Relaxed structures: Fddd Sc2Se3(001) on Fd-3m Ge(110)

1 cell of Sc2Se3(001) on 2 of Ge(110), with [1-10] along [1-1-2]; the film is strained by +4.4% and +4.1% in the plane and −1.7% along its normal. The learned potential PET-MAD placed the film on the substrate, for up to three pairs of terminations. DFT then relaxed up to 6 Å on each side of the interface, with the rest of the substrate held and the rest of the film rigid, and the same atoms of each slab alone.

The interface (44 Ge, 4 H, 16 Sc and 24 Se atoms), relaxed in r2SCAN+rVV10:
88
Lattice="4.0008 5.658 0 -4.0008 5.658 0 0 0 57.6" pbc="T T F"
H 0.011 1.942 6.833
H -1.999 5.136 6.829
H 2.002 5.136 6.829
H 0.011 7.6 6.833
Ge 0.004 2.852 8.075
Ge -1.997 4.229 8.075
Ge 2.004 4.229 8.075
Ge 0.004 8.509 8.075
Ge 0.004 1.418 10.046
Ge -1.997 5.659 10.046
Ge 2.004 5.659 10.046
Ge 0.004 7.076 10.046
Ge 0.002 2.829 12.049
Ge -1.998 4.246 12.048
Ge 2.003 4.246 12.048
Ge 0.002 8.487 12.049
Ge 0 1.414 14.049
Ge -2 5.658 14.049
Ge 2 5.658 14.049
Ge 0 7.073 14.049
Ge 0 2.829 16.05
Ge -2 4.244 16.05
Ge 2 4.244 16.05
Ge 0 8.487 16.05
Ge 0 1.414 18.05
Ge -2 5.658 18.05
Ge 2 5.658 18.05
Ge 0 7.073 18.05
Ge 0 2.829 20.05
Ge -2 4.244 20.05
Ge 2 4.244 20.05
Ge 0 8.487 20.05
Ge 0 1.414 22.051
Ge -2 5.658 22.051
Ge 2 5.658 22.051
Ge 0 7.073 22.051
Ge -1.999 4.248 24.043
Ge -0.008 2.825 24.054
Ge 1.999 4.231 24.059
Ge 0.008 8.485 24.055
Ge -1.997 5.756 25.982
Ge -0.034 1.44 26.075
Ge 1.997 5.633 26.075
Ge 0.035 7.108 26.08
Ge -1.997 4.106 27.762
Ge 1.994 4.031 27.963
Ge -0.018 2.63 28.219
Ge 0.016 8.304 28.224
Se -1.987 5.204 30.098
Se 1.97 5.334 30.107
Sc 2.002 8.054 30.164
Sc 0.002 10.801 31.911
Se -0.05 2.403 32.002
Sc -0.017 5.158 31.981
Se 0.044 7.997 32.001
Se -2.062 5.116 33.763
Se 2.053 5.291 33.758
Sc 1.997 8.024 33.825
Sc -0.006 10.86 35.721
Se -0.073 2.297 35.756
Se 0.056 8.112 35.756
Sc -2.007 8.033 37.54
Se -2.074 5.204 37.591
Se 2.064 5.201 37.59
Sc 1.991 8.032 37.641
Se 0.056 2.301 39.426
Se -0.075 8.11 39.426
Sc -0.005 10.865 39.46
Se 2.059 5.129 41.408
Se -2.076 5.282 41.407
Sc -2.006 8.034 41.372
Se 0.063 2.373 43.242
Sc -0.008 5.202 43.189
Se -0.073 8.032 43.241
Sc -0.006 10.861 43.296
Se 1.926 5.126 45.076
Se -1.944 5.282 45.078
Sc -2.005 8.031 45.11
Sc -0.006 5.202 46.939
Se 0.052 2.474 47.055
Se -0.065 7.934 47.053
Se -2.015 5.176 48.82
Se 1.998 5.228 48.821
Sc -2.011 8.035 48.981
Sc 1.993 8.036 48.954
Sc -0.008 5.207 50.407
Se -0.024 2.622 50.76
Se 0.008 7.787 50.762

The strained slab of Fddd Sc2Se3(001) alone (16 Sc and 24 Se atoms), relaxed in r2SCAN+rVV10:
40
Lattice="4.0008 5.658 0 -4.0008 5.658 0 0 0 34.56" pbc="T T F"
Se -1.985 4.968 6.94
Se 1.976 5.465 6.939
Sc 1.996 8.046 7.274
Sc -0.004 10.877 8.72
Sc -0.002 5.219 8.751
Se -0.01 2.411 8.877
Se 0 8.019 8.876
Se -2.071 5.115 10.646
Se 2.06 5.315 10.645
Sc 1.996 8.045 10.767
Se -0.072 2.308 12.618
Se 0.057 8.123 12.618
Sc -0.005 10.872 12.582
Sc -2.006 8.044 14.402
Se -2.073 5.215 14.453
Se 2.065 5.212 14.452
Sc 1.992 8.044 14.503
Se 0.057 2.312 16.288
Se -0.074 8.121 16.288
Sc -0.004 10.876 16.322
Sc -2.005 8.045 18.233
Se 2.06 5.14 18.27
Se -2.075 5.293 18.269
Se 0.064 2.384 20.104
Sc -0.007 5.213 20.051
Se -0.072 8.044 20.103
Sc -0.005 10.872 20.158
Se 1.927 5.137 21.938
Se -1.943 5.293 21.94
Sc -2.004 8.042 21.972
Sc -0.005 5.213 23.801
Se 0.053 2.485 23.917
Se -0.064 7.945 23.915
Se -2.014 5.187 25.682
Se 1.999 5.239 25.683
Sc -2.01 8.046 25.843
Sc 1.994 8.047 25.816
Sc -0.007 5.218 27.269
Se -0.023 2.633 27.622
Se 0.009 7.798 27.624
